Relaxed structures: Fm-3m PbS(100) on Fm-3m KCl(100)

1 cell of PbS(100) on 1 of KCl(100), with [01-1] along [011]; the film is strained by +5.0% and +5.0% in the plane and −1.5% along its normal. The learned potential PET-MAD placed the film on the substrate, for up to three pairs of terminations. DFT then relaxed up to 6 Å on each side of the interface, with the rest of the substrate held and the rest of the film rigid, and the same atoms of each slab alone.

The interface (6 Cl, 6 K, 8 Pb and 8 S atoms), relaxed in r2SCAN+rVV10:
28
Lattice="4.4126 0 0 0 4.4126 0 0 0 53.76" pbc="T T F"
Cl 4.41 0.002 7.225
K 2.205 2.208 7.25
K 0.007 0.005 10.343
Cl 2.209 2.209 10.343
Cl 0 0 13.467
K 2.206 2.206 13.467
K 0 0 16.587
Cl 2.206 2.206 16.587
Cl 0.003 0.018 19.701
K 2.209 2.223 19.698
K 0.006 0.043 22.834
Cl 2.212 2.246 22.8
S 0.03 0.419 25.988
Pb 2.223 2.258 26.005
Pb 0.029 0.315 28.83
S 2.223 2.317 28.824
S 0.03 0.262 31.837
Pb 2.236 2.469 31.837
Pb 0.03 0.262 34.765
S 2.236 2.469 34.765
S 0.03 0.262 37.693
Pb 2.236 2.469 37.693
Pb 0.03 0.262 40.62
S 2.236 2.469 40.62
Pb 2.239 2.489 43.748
S 0.024 0.116 43.788
Pb 0.046 0.383 46.508
S 2.222 2.212 46.477

The strained slab of Fm-3m PbS(100) alone (8 Pb and 8 S atoms), relaxed in r2SCAN+rVV10:
16
Lattice="4.4126 0 0 0 4.4126 0 0 0 33.6" pbc="T T F"
Pb 2.138 2.445 6.52
S 0.304 0.229 6.55
S 2.424 2.435 9.237
Pb 0.023 0.256 9.278
S 0.035 0.252 12.408
Pb 2.242 2.458 12.408
Pb 0.035 0.252 15.336
S 2.242 2.458 15.336
S 0.035 0.252 18.264
Pb 2.242 2.458 18.264
Pb 0.035 0.252 21.191
S 2.242 2.458 21.191
Pb 2.244 2.479 24.319
S 0.029 0.106 24.359
S 2.227 2.201 27.048
Pb 0.051 0.373 27.08
